Relaxed structures: Im-3m Ta(110) on P63mc AlN(10-10)

12 cells of Ta(110) on 6 of AlN(10-10), with [1-10] along [1-210]; the film is strained by +0.6% and −0.1% in the plane and −0.2% along its normal. The learned potential PET-MAD placed the film on the substrate, for up to three pairs of terminations. DFT then relaxed up to 6 Å on each side of the interface, with the rest of the substrate held and the rest of the film rigid, and the same atoms of each slab alone.

The interface (Al84N84Ta60), relaxed in r2SCAN+rVV10:
228
Lattice="9.3047 0 0 0 9.9436 0 0 0 43.2" pbc="T T F"
N 3.1 3.088 7.406
N 6.202 3.088 7.406
N 9.303 3.088 7.406
N 3.1 8.06 7.406
N 6.202 8.06 7.406
N 9.303 8.06 7.406
Al 3.099 4.838 7.603
Al 6.2 4.838 7.603
Al 9.302 4.838 7.603
Al 3.099 9.81 7.603
Al 6.2 9.81 7.603
Al 9.302 9.81 7.603
N 1.548 0.605 8.236
N 4.65 0.605 8.236
N 7.751 0.605 8.236
Al 1.55 2.504 8.172
Al 4.652 2.504 8.172
Al 7.753 2.504 8.172
N 1.548 5.576 8.236
N 4.65 5.576 8.236
N 7.751 5.576 8.236
Al 1.55 7.476 8.172
Al 4.652 7.476 8.172
Al 7.753 7.476 8.172
N 1.55 3.065 10.046
N 4.651 3.065 10.046
N 7.753 3.065 10.046
N 1.55 8.037 10.046
N 4.651 8.037 10.046
N 7.753 8.037 10.046
Al 1.55 4.949 10.082
Al 4.651 4.949 10.082
Al 7.753 4.949 10.082
Al 1.55 9.921 10.082
Al 4.651 9.921 10.082
Al 7.753 9.921 10.082
N 3.1 0.586 10.932
N 6.202 0.586 10.932
N 9.303 0.586 10.932
Al 3.1 2.49 10.928
Al 6.202 2.49 10.928
Al 9.304 2.49 10.928
N 3.1 5.558 10.932
N 6.202 5.558 10.932
N 9.303 5.558 10.932
Al 3.1 7.461 10.928
Al 6.202 7.461 10.928
Al 9.304 7.461 10.928
N 0 3.066 12.727
N 3.102 3.066 12.727
N 6.203 3.066 12.727
Al 0 4.963 12.727
Al 3.102 4.963 12.727
Al 6.203 4.963 12.727
N 0 8.038 12.727
N 3.102 8.038 12.727
N 6.203 8.038 12.727
Al 0 9.935 12.727
Al 3.102 9.935 12.727
Al 6.203 9.935 12.727
N 1.551 0.58 13.622
N 4.652 0.58 13.622
N 7.754 0.58 13.622
Al 1.551 2.478 13.622
Al 4.652 2.478 13.622
Al 7.754 2.478 13.622
N 1.551 5.552 13.622
N 4.652 5.552 13.622
N 7.754 5.552 13.622
Al 1.551 7.449 13.622
Al 4.652 7.449 13.622
Al 7.754 7.449 13.622
N 1.551 3.066 15.412
N 4.652 3.066 15.412
N 7.754 3.066 15.412
Al 1.551 4.963 15.412
Al 4.652 4.963 15.412
Al 7.754 4.963 15.412
N 1.551 8.038 15.412
N 4.652 8.038 15.412
N 7.754 8.038 15.412
Al 1.551 9.935 15.412
Al 4.652 9.935 15.412
Al 7.754 9.935 15.412
N 0 0.58 16.308
N 3.102 0.58 16.308
N 6.203 0.58 16.308
Al 0 2.478 16.308
Al 3.102 2.478 16.308
Al 6.203 2.478 16.308
N 0 5.552 16.308
N 3.102 5.552 16.308
N 6.203 5.552 16.308
Al 0 7.449 16.308
Al 3.102 7.449 16.308
Al 6.203 7.449 16.308
N 0 3.066 18.099
N 3.102 3.066 18.099
N 6.203 3.066 18.099
Al 0 4.963 18.099
Al 3.102 4.963 18.099
Al 6.203 4.963 18.099
N 0 8.038 18.099
N 3.102 8.038 18.099
N 6.203 8.038 18.099
Al 0 9.935 18.099
Al 3.102 9.935 18.099
Al 6.203 9.935 18.099
N 1.551 0.58 18.994
N 4.652 0.58 18.994
N 7.754 0.58 18.994
Al 1.551 2.478 18.994
Al 4.652 2.478 18.994
Al 7.754 2.478 18.994
N 1.551 5.552 18.994
N 4.652 5.552 18.994
N 7.754 5.552 18.994
Al 1.551 7.449 18.994
Al 4.652 7.449 18.994
Al 7.754 7.449 18.994
N 1.548 3.069 20.777
N 4.655 3.069 20.777
N 7.754 3.066 20.773
Al 1.552 4.965 20.799
Al 4.651 4.965 20.799
Al 7.754 4.962 20.797
N 1.552 8.04 20.766
N 4.652 8.04 20.766
N 7.754 8.039 20.787
Al 1.55 9.936 20.791
Al 4.653 9.936 20.791
Al 7.754 9.941 20.81
Al 3.102 2.474 21.644
Al 3.102 7.454 21.649
N 0.014 0.584 21.713
N 3.102 0.584 21.701
N 6.19 0.584 21.713
Al 6.208 2.482 21.67
Al 9.3 2.482 21.67
N 0.003 5.549 21.709
N 6.2 5.549 21.709
N 3.102 5.556 21.718
Al 0.011 7.443 21.658
Al 6.192 7.443 21.658
N 3.102 3.072 23.409
N 6.238 3.08 23.447
N 9.27 3.08 23.447
N 0.061 8.042 23.425
N 6.143 8.042 23.424
N 3.102 8.068 23.406
Al 3.102 0.04 23.514
Al 3.102 4.938 23.524
Al 6.237 4.991 23.53
Al 9.272 4.991 23.53
Al 0.057 9.914 23.521
Al 6.147 9.914 23.521
Al 1.558 2.566 24.334
Al 4.646 2.565 24.334
Al 1.59 7.428 24.35
Al 4.614 7.429 24.35
Al 7.754 7.615 24.318
N 7.754 0.419 24.369
Al 7.754 2.349 24.39
N 7.754 5.697 24.407
N 1.566 0.631 24.499
N 4.638 0.63 24.5
N 1.569 5.49 24.488
N 4.635 5.49 24.489
Ta 0.883 4.594 26.512
Ta 5.326 4.593 26.513
Ta 7.756 6.104 26.538
Ta 3.105 9.505 26.474
Ta 7.756 9.721 26.472
Ta 0.83 1.271 26.593
Ta 5.379 1.272 26.594
Ta 3.105 6.294 26.556
Ta 3.104 2.942 26.878
Ta 0.633 7.946 26.897
Ta 5.577 7.946 26.897
Ta 7.758 3.031 27.01
Ta 3.104 1.221 28.948
Ta 3.104 7.919 28.914
Ta 7.757 7.908 28.941
Ta 7.757 1.248 28.993
Ta 0.781 2.942 28.953
Ta 5.428 2.942 28.953
Ta 3.104 4.644 28.967
Ta 7.757 4.649 29.041
Ta 0.787 6.214 28.96
Ta 5.422 6.213 28.96
Ta 0.78 9.609 28.98
Ta 5.429 9.609 28.98
Ta 0.779 1.276 31.255
Ta 5.432 1.276 31.255
Ta 3.105 2.933 31.255
Ta 7.758 2.933 31.255
Ta 0.779 4.59 31.255
Ta 5.432 4.59 31.255
Ta 3.105 6.247 31.255
Ta 7.758 6.247 31.255
Ta 0.779 7.905 31.255
Ta 5.432 7.905 31.255
Ta 3.105 9.562 31.255
Ta 7.758 9.562 31.255
Ta 3.107 1.275 33.614
Ta 7.759 1.275 33.614
Ta 0.781 2.932 33.614
Ta 5.433 2.932 33.614
Ta 3.107 4.589 33.614
Ta 7.759 4.589 33.614
Ta 0.781 6.247 33.614
Ta 5.433 6.247 33.614
Ta 3.107 7.904 33.614
Ta 7.759 7.904 33.614
Ta 0.781 9.561 33.614
Ta 5.433 9.561 33.614
Ta 0.786 1.274 35.812
Ta 5.439 1.274 35.812
Ta 3.113 2.931 35.812
Ta 7.765 2.931 35.812
Ta 0.786 4.588 35.812
Ta 5.439 4.588 35.812
Ta 3.113 6.245 35.812
Ta 7.765 6.245 35.812
Ta 0.786 7.902 35.812
Ta 5.439 7.902 35.812
Ta 3.113 9.56 35.812
Ta 7.765 9.56 35.812

The strained slab of Im-3m Ta(110) alone (Ta60), relaxed in r2SCAN+rVV10:
60
Lattice="9.3047 0 0 0 9.9436 0 0 0 22.4" pbc="T T F"
Ta 0.777 1.234 6.701
Ta 5.43 1.234 6.701
Ta 3.104 2.892 6.701
Ta 7.756 2.892 6.701
Ta 0.777 4.549 6.701
Ta 5.43 4.549 6.701
Ta 3.104 6.206 6.701
Ta 7.756 6.206 6.701
Ta 0.777 7.864 6.701
Ta 5.43 7.864 6.701
Ta 3.104 9.521 6.701
Ta 7.756 9.521 6.701
Ta 3.104 1.234 8.908
Ta 7.756 1.234 8.908
Ta 0.778 2.892 8.908
Ta 5.43 2.892 8.908
Ta 3.104 4.549 8.908
Ta 7.756 4.549 8.908
Ta 0.778 6.206 8.907
Ta 5.43 6.206 8.908
Ta 3.104 7.864 8.908
Ta 7.756 7.864 8.908
Ta 0.778 9.521 8.908
Ta 5.43 9.521 8.908
Ta 0.779 1.234 11.201
Ta 5.431 1.234 11.201
Ta 3.105 2.892 11.201
Ta 7.758 2.892 11.201
Ta 0.779 4.549 11.201
Ta 5.431 4.549 11.201
Ta 3.105 6.206 11.201
Ta 7.758 6.206 11.201
Ta 0.779 7.863 11.201
Ta 5.431 7.863 11.201
Ta 3.105 9.521 11.201
Ta 7.758 9.521 11.201
Ta 3.107 1.234 13.559
Ta 7.759 1.234 13.559
Ta 0.78 2.891 13.559
Ta 5.433 2.891 13.559
Ta 3.107 4.548 13.559
Ta 7.759 4.548 13.559
Ta 0.78 6.205 13.559
Ta 5.433 6.205 13.559
Ta 3.107 7.863 13.559
Ta 7.759 7.863 13.559
Ta 0.78 9.52 13.559
Ta 5.433 9.52 13.559
Ta 0.786 1.232 15.757
Ta 5.439 1.232 15.757
Ta 3.112 2.889 15.757
Ta 7.765 2.889 15.757
Ta 0.786 4.547 15.757
Ta 5.439 4.547 15.757
Ta 3.112 6.204 15.757
Ta 7.765 6.204 15.757
Ta 0.786 7.861 15.757
Ta 5.439 7.861 15.757
Ta 3.112 9.518 15.757
Ta 7.765 9.518 15.757
